Relaxed surfaces of SnCa3Se4 (Pm-3m)

Miller indices refer to the conventional cell with roughly a = 5.9 Å. A slab's termination, or an adsorbate's site, needn't be the most stable one. Unless it was free, the lattice is the bulk crystal's, which may come from another functional.

A (100) slab (9 Ca, 12 Se and 3 Sn atoms), relaxed in r2SCAN+rVV10 with the first 8 atoms held:
24
Lattice="5.9311 0 0 0 5.9311 0 0 0 29.8477" pbc="T T F"
Se 0 0 13.441
Ca 2.966 0 13.441
Ca 0 2.966 13.441
Se 2.966 2.966 13.441
Sn 0 0 16.407
Se 2.966 0 16.407
Se 0 2.966 16.407
Ca 2.966 2.966 16.407
Se 0 0 7.405
Se 2.966 2.966 7.48
Ca 2.966 0 7.597
Ca 0 2.966 7.597
Sn 0 0 10.405
Se 2.966 0 10.47
Se 0 2.966 10.47
Ca 2.966 2.966 10.471
Se 2.966 2.966 19.317
Ca 2.966 0 19.411
Ca 0 2.966 19.411
Se 0 0 19.46
Ca 2.966 2.966 22.232
Sn 0 0 22.292
Se 2.966 0 22.297
Se 0 2.966 22.297

A (110) slab (9 Ca, 12 Se and 3 Sn atoms), relaxed in r2SCAN+rVV10:
24
Lattice="5.9311 0 0 0 8.3878 0 0 0 27.6017" pbc="T T F"
Se 0 6.393 7.502
Ca 2.966 6.344 7.795
Sn 0 4.35 9.39
Se 2.966 0.028 9.648
Se 2.966 4.244 9.597
Ca 0 8.306 9.707
Se 0 6.073 11.546
Ca 2.966 2.117 11.661
Ca 2.966 6.273 11.712
Se 0 1.99 11.778
Se 2.966 0.023 13.801
Sn 0 0.087 13.801
Ca 0 4.129 13.801
Se 2.966 4.182 13.801
Se 0 1.99 15.823
Ca 2.966 2.117 15.94
Ca 2.966 6.273 15.889
Se 0 6.073 16.056
Ca 0 8.306 17.895
Se 2.966 0.028 17.954
Se 2.966 4.244 18.004
Sn 0 4.35 18.211
Ca 2.966 6.344 19.807
Se 0 6.393 20.1

A (310) slab (18 Ca, 24 Se and 6 Sn atoms), relaxed in r2SCAN+rVV10 with the first 20 atoms held:
48
Lattice="5.9311 0 0 0 18.7557 0 0 0 28.149" pbc="T T F"
Se 0 4.689 12.199
Ca 2.966 4.689 12.199
Se 0 14.067 12.199
Ca 2.966 14.067 12.199
Sn 0 1.876 13.137
Se 2.966 1.876 13.137
Ca 0 11.253 13.137
Se 2.966 11.253 13.137
Se 0 8.44 14.074
Ca 2.966 8.44 14.074
Se 0 17.818 14.074
Ca 2.966 17.818 14.074
Ca 0 5.627 15.012
Se 2.966 5.627 15.012
Sn 0 15.005 15.012
Se 2.966 15.005 15.012
Se 0 2.813 15.95
Ca 2.966 2.813 15.95
Se 0 12.191 15.95
Ca 2.966 12.191 15.95
Se 2.966 18.575 7.644
Sn 0 18.588 7.68
Se 0 15.944 8.451
Ca 2.966 15.903 8.535
Sn 0 13.062 9.548
Se 2.966 13.079 9.474
Ca 2.966 0.724 10.267
Se 0 0.906 10.251
Se 0 10.33 10.366
Ca 2.966 10.319 10.408
Ca 0 16.892 11.206
Se 2.966 7.491 11.333
Se 2.966 16.823 11.348
Sn 0 7.502 11.405
Ca 0 18.751 16.768
Se 2.966 0.04 16.928
Se 2.966 9.433 16.878
Sn 0 9.404 16.972
Ca 2.966 15.958 17.709
Ca 2.966 6.755 17.833
Se 0 6.521 17.863
Se 0 16.008 17.863
Ca 0 13.2 18.625
Se 2.966 13.202 18.772
Ca 2.966 10.395 19.603
Se 0 10.477 19.738
Ca 0 7.721 20.406
Se 2.966 7.656 20.59

A (210) slab (12 Ca, 16 Se and 4 Sn atoms), relaxed in r2SCAN+rVV10 with the first 16 atoms held:
32
Lattice="5.9311 0 0 0 13.2623 0 0 0 26.9561" pbc="T T F"
Se 0 5.305 11.489
Ca 2.966 5.305 11.489
Ca 0 11.936 11.489
Se 2.966 11.936 11.489
Sn 0 2.652 12.815
Se 2.966 2.652 12.815
Se 0 9.284 12.815
Ca 2.966 9.284 12.815
Se 0 0 14.141
Ca 2.966 0 14.141
Ca 0 6.631 14.141
Se 2.966 6.631 14.141
Se 0 3.979 15.467
Ca 2.966 3.979 15.467
Sn 0 10.61 15.467
Se 2.966 10.61 15.467
Se 2.966 13.115 7.631
Sn 0 13.12 7.709
Se 0 10.605 8.858
Ca 2.966 10.597 8.893
Ca 2.966 1.143 10.094
Se 0 1.284 10.094
Sn 0 7.947 10.308
Se 2.966 7.927 10.251
Ca 0 1.334 16.66
Se 2.966 1.379 16.812
Se 0 7.897 16.823
Ca 2.966 8.112 16.789
Ca 2.966 11.962 18.018
Se 0 12.065 18.121
Ca 0 9.445 19.172
Se 2.966 9.393 19.385
